Relaxed structures: Pm-3m LaZn(111) on P-4m2 CdZnTe2(001) [zincblende (100)]

5 cells of LaZn(111) on 6 of CdZnTe2(001), with [1-21] along [010]; the film is strained by +0.6% and −3.2% in the plane and +1.2% along its normal. The learned potential PET-MAD placed the film on the substrate, for up to three pairs of terminations. DFT then relaxed up to 6 Å on each side of the interface, with the rest of the substrate held and the rest of the film rigid, and the same atoms of each slab alone.

The interface (24 Cd, 30 La, 48 Te and 54 Zn atoms), relaxed in r2SCAN+rVV10:
156
Lattice="0 8.861 0 -13.2915 -4.4305 0 0 0 50.4" pbc="T T F"
Zn -11.074 -2.209 7.066
Te -6.636 -0.224 7.067
Te -11.069 0.238 7.07
Te -2.208 0.238 7.07
Zn -6.643 2.222 7.066
Te -11.067 4.206 7.067
Te -2.206 4.206 7.067
Te -6.639 4.668 7.07
Zn -2.213 6.652 7.066
Cd -8.851 -0.004 8.849
Cd -13.281 4.427 8.849
Cd -4.42 4.427 8.849
Cd -13.283 -0.002 8.852
Cd -4.422 -0.002 8.852
Cd -8.853 4.429 8.852
Te -13.283 -2.218 10.593
Te -8.868 -2.216 10.594
Te -8.853 2.212 10.593
Te -4.438 2.214 10.594
Te -4.422 6.643 10.593
Te -0.007 6.645 10.594
Zn -11.076 -2.215 12.043
Zn -6.646 -2.215 12.043
Zn -11.076 2.215 12.043
Zn -6.646 2.215 12.043
Zn -2.215 2.215 12.043
Zn -2.215 6.646 12.043
Te -11.076 0 13.506
Te -6.646 0 13.506
Te -2.215 0 13.506
Te -11.076 4.431 13.506
Te -6.646 4.431 13.506
Te -2.215 4.431 13.506
Cd -8.861 0 15.233
Cd -4.431 0 15.233
Cd 0 0 15.233
Cd -8.861 4.431 15.233
Cd -4.431 4.431 15.233
Cd 0 4.431 15.233
Te -8.861 -2.215 16.961
Te -8.861 2.215 16.961
Te -4.431 2.215 16.961
Te 0 2.215 16.961
Te -4.431 6.646 16.961
Te 0 6.646 16.961
Zn -11.076 -2.215 18.424
Zn -6.646 -2.215 18.424
Zn -11.076 2.215 18.424
Zn -6.646 2.215 18.424
Zn -2.215 2.215 18.424
Zn -2.215 6.646 18.424
Te -11.076 0 19.887
Te -6.646 0 19.887
Te -2.215 0 19.887
Te -11.076 4.431 19.887
Te -6.646 4.431 19.887
Te -2.215 4.431 19.887
Cd -8.861 0 21.614
Cd -4.431 0 21.614
Cd 0 0 21.614
Cd -8.861 4.431 21.614
Cd -4.431 4.431 21.614
Cd 0 4.431 21.614
Te -8.861 -2.215 23.341
Te -8.861 2.215 23.341
Te -4.431 2.215 23.341
Te 0 2.215 23.341
Te -4.431 6.646 23.341
Te 0 6.646 23.341
Zn -11.076 -2.215 24.804
Zn -6.646 -2.215 24.804
Zn -11.076 2.215 24.804
Zn -6.646 2.215 24.804
Zn -2.215 2.215 24.804
Zn -2.215 6.646 24.804
Te -10.993 4.438 26.226
Te -6.534 4.416 26.218
Te -2.339 4.408 26.237
Te -10.839 -0.012 26.299
Te -2.378 0.002 26.257
Te -6.64 -0.005 26.418
Cd -13.249 0.115 27.595
Cd -0.025 0.05 27.71
Cd -8.698 5.005 27.897
Cd -4.458 5.155 28.036
Cd -8.755 -1.113 28.099
Cd -4.421 -0.828 28.107
Te -13.037 -2.08 29.409
Te -9.085 2.633 29.377
Te -0.736 6.677 29.388
Zn -6.38 -2.109 29.608
Te -3.514 0.579 30.684
Te -5.663 3.916 30.773
Te -9.558 -0.573 30.946
La -6.741 0.935 31.058
Zn -1.851 3.142 31.194
La -3.525 6.162 31.17
La -8.585 5.295 31.284
La -12.518 0.447 31.512
Zn -10.613 2.937 31.524
La -0.348 0.186 31.621
Zn -3.817 2.637 32.804
Zn -6.324 -1.775 33.162
Zn -8.768 2.501 33.315
Zn -11.972 -2.174 33.36
Zn -1.252 6.724 33.443
La -3.765 -0.268 33.989
La -9.244 -0.577 34.097
La -6.251 4.018 34.065
La -11.564 3.677 34.248
La -1.256 3.752 34.205
Zn -6.605 0.948 34.603
Zn -0.908 0.771 35.024
Zn -8.952 5.283 35.02
Zn -3.675 5.655 34.957
Zn -11.938 0.735 35.14
La -3.771 2.449 36.241
La -6.417 -1.951 36.324
La -11.679 -2.098 36.431
La -9.035 2.372 36.427
La -1.113 6.842 36.466
Zn -9.057 -0.582 37.327
Zn -3.741 -0.582 37.327
Zn -11.716 3.849 37.327
Zn -6.399 3.849 37.327
Zn -1.083 3.849 37.327
La -11.716 0.895 38.419
La -6.399 0.895 38.419
La -1.083 0.895 38.419
La -9.057 5.325 38.419
La -3.741 5.325 38.419
Zn -11.716 -2.068 39.536
Zn -6.399 -2.068 39.536
Zn -9.058 2.363 39.536
Zn -3.741 2.363 39.536
Zn -1.083 6.793 39.536
La -9.064 -0.609 40.48
La -3.747 -0.609 40.48
La -11.722 3.822 40.48
La -6.405 3.822 40.48
La -1.089 3.822 40.48
Zn -11.723 0.859 41.788
Zn -6.406 0.859 41.788
Zn -1.089 0.859 41.788
Zn -9.064 5.29 41.788
Zn -3.748 5.29 41.788
La -11.721 -2.134 42.855
La -6.404 -2.134 42.855
La -9.062 2.297 42.855
La -3.746 2.297 42.855
La -1.087 6.727 42.855
Zn -9.063 -0.728 43.396
Zn -3.747 -0.728 43.396
Zn -11.722 3.702 43.396
Zn -6.405 3.702 43.396
Zn -1.089 3.702 43.396

The strained slab of Pm-3m LaZn(111) alone (30 La and 30 Zn atoms), relaxed in r2SCAN+rVV10:
60
Lattice="0 8.861 0 -13.2915 -4.4305 0 0 0 25.6" pbc="T T F"
La -11.652 1.021 7.136
La -6.341 1.021 7.137
La -1.024 1.028 7.136
La -8.994 5.452 7.136
La -3.672 5.455 7.136
Zn -11.658 -1.935 8.077
Zn -6.339 -1.936 8.075
Zn -9 2.496 8.074
Zn -3.685 2.498 8.074
Zn -1.024 6.93 8.071
La -9.001 -0.503 9.225
La -3.685 -0.5 9.223
La -11.661 3.93 9.224
La -6.342 3.929 9.224
La -1.026 3.93 9.225
Zn -11.654 0.957 10.254
Zn -6.336 0.957 10.255
Zn -1.021 0.958 10.253
Zn -8.996 5.386 10.252
Zn -3.68 5.389 10.254
La -11.662 -2.016 11.339
La -6.347 -2.016 11.338
La -9.003 2.415 11.339
La -3.686 2.415 11.338
La -1.029 6.846 11.338
Zn -9.002 -0.575 12.389
Zn -3.686 -0.575 12.389
Zn -11.661 3.856 12.389
Zn -6.344 3.856 12.389
Zn -1.028 3.856 12.389
La -11.661 0.902 13.481
La -6.344 0.902 13.481
La -1.028 0.902 13.481
La -9.002 5.333 13.481
La -3.686 5.333 13.481
Zn -11.661 -2.06 14.598
Zn -6.344 -2.06 14.598
Zn -9.003 2.37 14.598
Zn -3.686 2.37 14.598
Zn -1.028 6.801 14.598
La -9.009 -0.601 15.543
La -3.692 -0.601 15.543
La -11.667 3.829 15.543
La -6.35 3.829 15.543
La -1.034 3.829 15.543
Zn -11.668 0.867 16.85
Zn -6.351 0.867 16.85
Zn -1.034 0.867 16.85
Zn -9.009 5.297 16.85
Zn -3.693 5.297 16.85
La -11.666 -2.126 17.917
La -9.007 2.304 17.917
La -3.691 2.304 17.917
La -6.349 6.735 17.917
La -1.032 6.735 17.917
Zn -9.008 -0.721 18.458
Zn -3.692 -0.721 18.458
Zn -11.667 3.71 18.458
Zn -6.35 3.71 18.458
Zn -1.033 3.71 18.458

The interface (24 Cd, 30 La, 48 Te and 54 Zn atoms), relaxed in r2SCAN+rVV10:
156
Lattice="0 8.861 0 -13.2915 -4.4305 0 0 0 50.4" pbc="T T F"
Zn -11.074 -2.209 7.092
Te -6.636 -0.224 7.093
Te -11.069 0.238 7.097
Te -2.208 0.238 7.097
Zn -6.643 2.222 7.092
Te -11.067 4.206 7.093
Te -2.206 4.206 7.093
Te -6.639 4.668 7.097
Zn -2.213 6.652 7.092
Cd -13.283 -0.002 8.878
Cd -8.851 -0.004 8.875
Cd -4.422 -0.002 8.878
Cd -13.281 4.427 8.875
Cd -8.853 4.429 8.878
Cd -4.42 4.427 8.875
Te -13.283 -2.218 10.619
Te -8.868 -2.216 10.62
Te -8.853 2.212 10.619
Te -4.438 2.214 10.62
Te -4.422 6.643 10.619
Te -0.007 6.645 10.62
Zn -11.076 -2.215 12.07
Zn -6.646 -2.215 12.07
Zn -11.076 2.215 12.07
Zn -6.646 2.215 12.07
Zn -2.215 2.215 12.07
Zn -2.215 6.646 12.07
Te -11.076 0 13.532
Te -6.646 0 13.532
Te -2.215 0 13.532
Te -11.076 4.431 13.532
Te -6.646 4.431 13.532
Te -2.215 4.431 13.532
Cd -8.861 0 15.26
Cd -4.431 0 15.26
Cd 0 0 15.26
Cd -8.861 4.431 15.26
Cd -4.431 4.431 15.26
Cd 0 4.431 15.26
Te -8.861 -2.215 16.987
Te -8.861 2.215 16.987
Te -4.431 2.215 16.987
Te 0 2.215 16.987
Te -4.431 6.646 16.987
Te 0 6.646 16.987
Zn -11.076 -2.215 18.45
Zn -6.646 -2.215 18.45
Zn -11.076 2.215 18.45
Zn -6.646 2.215 18.45
Zn -2.215 2.215 18.45
Zn -2.215 6.646 18.45
Te -11.076 0 19.913
Te -6.646 0 19.913
Te -2.215 0 19.913
Te -11.076 4.431 19.913
Te -6.646 4.431 19.913
Te -2.215 4.431 19.913
Cd -8.861 0 21.64
Cd -4.431 0 21.64
Cd 0 0 21.64
Cd -8.861 4.431 21.64
Cd -4.431 4.431 21.64
Cd 0 4.431 21.64
Te -8.861 -2.215 23.368
Te -8.861 2.215 23.368
Te -4.431 2.215 23.368
Te 0 2.215 23.368
Te -4.431 6.646 23.368
Te 0 6.646 23.368
Zn -11.076 -2.215 24.831
Zn -6.646 -2.215 24.831
Zn -11.076 2.215 24.831
Zn -6.646 2.215 24.831
Zn -2.215 2.215 24.831
Zn -2.215 6.646 24.831
Te -11.133 0.01 26.329
Te -6.7 0.042 26.288
Te -2.265 0.013 26.267
Te -11.015 4.441 26.281
Te -6.506 4.466 26.254
Te -2.17 4.454 26.317
Cd -8.716 4.576 27.894
Cd -0.006 8.74 27.883
Cd -8.936 0.259 28.025
Cd -4.485 0.32 27.975
Cd -4.335 4.782 28.07
Cd -0.012 4.33 28.16
Te -8.579 -2.037 29.709
Te -0.135 1.982 29.733
Te -8.825 2.517 29.83
Te -4.466 2.532 29.778
Te -0.02 6.671 29.798
Te -4.255 7.056 29.826
La -6.599 0.411 31.186
La -10.939 4.777 31.174
La -6.457 4.771 31.334
La -1.939 -0.389 32.022
Zn -9.405 -1.463 32.252
Zn -3.403 2.768 32.263
La -0.028 3.84 32.308
Zn -12.609 2.412 32.37
Zn -4.832 7.164 32.47
Zn -8.758 2.747 32.665
Zn -10.542 0.847 32.775
Zn -3.281 5.151 33.049
Zn -4.547 0.951 33.631
Zn -8.801 5.036 33.574
Zn -7.116 -1.806 33.695
Zn -12.827 -3.399 33.833
Zn -8.285 0.615 33.828
Zn -1.159 6.136 34.116
La -2.014 2.716 34.931
La -11.56 2.821 34.926
La -6.628 3.043 34.863
La -10.109 -1.557 35.032
La -4.181 7.258 35.191
Zn -1.233 -0.335 35.456
Zn -12.702 -0.024 35.628
Zn -6.945 -0.071 35.812
Zn -9.394 4.471 36.143
Zn -4.251 4.406 36.252
La -12.258 -3.02 37.14
La -9.6 1.411 37.14
La -4.283 1.411 37.14
La -6.941 5.841 37.14
La -1.625 5.841 37.14
Zn -9.6 -1.543 38.232
Zn -12.258 2.888 38.232
Zn -6.941 2.888 38.232
Zn -1.625 2.888 38.232
Zn -4.283 7.318 38.232
La -12.26 -0.091 39.269
La -6.944 -0.091 39.269
La -1.627 -0.091 39.269
La -9.602 4.339 39.269
La -4.285 4.339 39.269
Zn -12.261 -3.056 40.401
Zn -9.603 1.374 40.401
Zn -4.286 1.374 40.401
Zn -6.944 5.805 40.401
Zn -1.628 5.805 40.401
La -9.61 -1.608 41.431
La -12.268 2.823 41.431
La -6.952 2.823 41.431
La -1.635 2.823 41.431
La -4.293 7.253 41.431
Zn -12.272 -0.175 42.538
Zn -6.955 -0.176 42.538
Zn -1.639 -0.175 42.538
Zn -9.614 4.255 42.538
Zn -4.297 4.255 42.538
La -12.273 -3.152 43.476
La -9.615 1.279 43.476
La -4.298 1.279 43.476
La -6.957 5.709 43.476
La -1.64 5.709 43.476

The strained slab of Pm-3m LaZn(111) alone (30 La and 30 Zn atoms), relaxed in r2SCAN+rVV10:
60
Lattice="0 8.861 0 -13.2915 -4.4305 0 0 0 25.6" pbc="T T F"
Zn -9.642 -1.184 7.115
Zn -4.731 -1.121 7.083
Zn -12.775 3.24 7.124
Zn -1.797 3.387 7.125
Zn -7.294 3.674 7.108
La -12.379 0.245 7.701
La -2.061 0.35 7.697
La -7.213 0.567 7.702
La -10.117 4.693 7.725
La -4.499 4.729 7.745
Zn -7.302 6.26 8.44
Zn -1.804 6.175 8.651
Zn -12.697 -2.694 8.806
Zn -9.887 1.762 8.872
Zn -4.58 1.777 8.899
La -9.864 -1.239 10.047
La -4.622 -1.248 10.034
La -7.267 3.336 10.046
La -12.595 3.228 10.073
La -1.924 3.282 10.078
Zn -12.537 0.251 10.891
Zn -7.244 0.328 10.895
Zn -1.957 0.283 10.885
Zn -9.947 4.671 10.95
Zn -4.589 4.668 10.963
La -12.56 -2.698 12.118
La -9.902 1.733 12.118
La -4.585 1.733 12.118
La -7.244 6.163 12.118
La -1.927 6.163 12.118
Zn -9.902 -1.221 13.21
Zn -4.585 -1.221 13.21
Zn -12.56 3.21 13.21
Zn -7.244 3.21 13.21
Zn -1.927 3.21 13.21
La -12.562 0.231 14.247
La -7.246 0.231 14.247
La -1.929 0.231 14.247
La -9.904 4.661 14.247
La -4.587 4.661 14.247
Zn -12.563 -2.734 15.379
Zn -9.905 1.696 15.379
Zn -4.588 1.696 15.379
Zn -7.247 6.127 15.379
Zn -1.93 6.127 15.379
La -9.912 -1.286 16.408
La -4.596 -1.286 16.408
La -12.571 3.145 16.408
La -7.254 3.145 16.408
La -1.937 3.145 16.408
Zn -12.574 0.147 17.516
Zn -7.257 0.147 17.516
Zn -1.941 0.147 17.516
Zn -9.916 4.577 17.516
Zn -4.599 4.577 17.516
La -12.575 -2.83 18.453
La -9.917 1.601 18.453
La -4.6 1.601 18.453
La -7.259 6.031 18.453
La -1.942 6.031 18.453
